Relaxed structures: In2Se3-oct on SnSe2

In the stack, the two sheets are strained by up to about 3% to share a cell.

The stack (In24Se62Sn13), relaxed in r2SCAN+rVV10:
99
Lattice="13.8712 0 0 -6.9356 12.0128 0 0 0 27.4343" pbc="T T F"
Se 11.736 0.617 7.011
Se 1.601 1.538 7.011
Se 5.333 2.462 7.005
Se 9.07 3.388 7.007
Se -1.065 4.314 7.011
Se 2.667 5.239 7.008
Se 6.403 6.161 7.004
Se -3.73 7.084 7.008
Se 0 8.01 7.007
Se 3.732 8.936 7.009
Se 7.469 9.856 7.009
Se -2.667 10.777 7.01
Se 1.064 11.703 7.01
Sn 0 0 8.583
Sn 3.735 0.922 8.582
Sn 7.47 1.847 8.577
Sn 11.204 2.772 8.584
Sn 1.066 3.696 8.584
Sn 4.801 4.619 8.573
Sn 8.536 5.546 8.574
Sn -1.6 6.47 8.582
Sn 2.132 7.394 8.58
Sn 5.868 8.318 8.578
Sn -4.267 9.242 8.582
Sn -0.535 10.163 8.582
Sn 3.201 11.088 8.584
Se 3.194 3.091 10.146
Se 6.928 4.001 10.136
Se 10.67 4.916 10.149
Se 4.277 6.787 10.14
Se 8.013 7.692 10.143
Se 5.856 0.31 10.151
Se 9.595 1.227 10.152
Se -0.534 2.156 10.157
Se 0.536 5.858 10.155
Se -2.132 8.62 10.157
Se 1.602 9.553 10.157
Se 5.343 10.475 10.154
Se -4.803 11.396 10.157
Se 0.309 0.17 13.667
Se 7.255 0.17 13.671
Se 3.784 2.165 13.677
Se 10.719 2.177 13.672
Se 0.31 4.171 13.669
Se 7.251 4.178 13.691
Se -3.159 6.186 13.674
Se 3.772 6.168 13.684
Se 0.308 8.176 13.666
Se 7.237 8.184 13.682
Se -3.157 10.184 13.667
Se 3.774 10.179 13.67
In 2.62 0.168 15.002
In 9.558 0.171 15.002
In -0.845 2.172 15
In 6.09 2.169 15.007
In 2.62 4.172 15.005
In 9.561 4.175 15.006
In -0.845 6.177 15.001
In 6.089 6.178 15.01
In -4.313 8.18 15.004
In 2.619 8.18 15.003
In -0.846 10.18 15.001
In 6.088 10.183 15.002
Se 4.934 0.169 16.687
Se 11.869 0.17 16.685
Se 1.466 2.172 16.686
Se 8.401 2.172 16.688
Se -2.002 4.175 16.686
Se 4.933 4.174 16.689
Se 1.465 6.177 16.687
Se 8.402 6.177 16.689
Se -2.002 8.179 16.687
Se 4.933 8.179 16.688
Se -5.469 10.18 16.686
Se 1.465 10.18 16.687
In 4.935 0.169 19.196
In 11.87 0.17 19.195
In 1.467 2.172 19.195
In 8.402 2.172 19.196
In -2.001 4.175 19.195
In 4.935 4.174 19.196
In 1.466 6.177 19.196
In 8.402 6.177 19.196
In -2.001 8.179 19.196
In 4.934 8.178 19.196
In -5.468 10.18 19.196
In 1.466 10.18 19.196
Se 0.31 0.17 20.448
Se 7.246 0.17 20.45
Se 3.778 2.171 20.449
Se 10.714 2.172 20.449
Se 0.31 4.174 20.449
Se 7.246 4.174 20.449
Se -3.157 6.176 20.45
Se 3.778 6.176 20.449
Se 0.31 8.178 20.45
Se 7.245 8.179 20.449
Se -3.158 10.18 20.45
Se 3.778 10.181 20.449
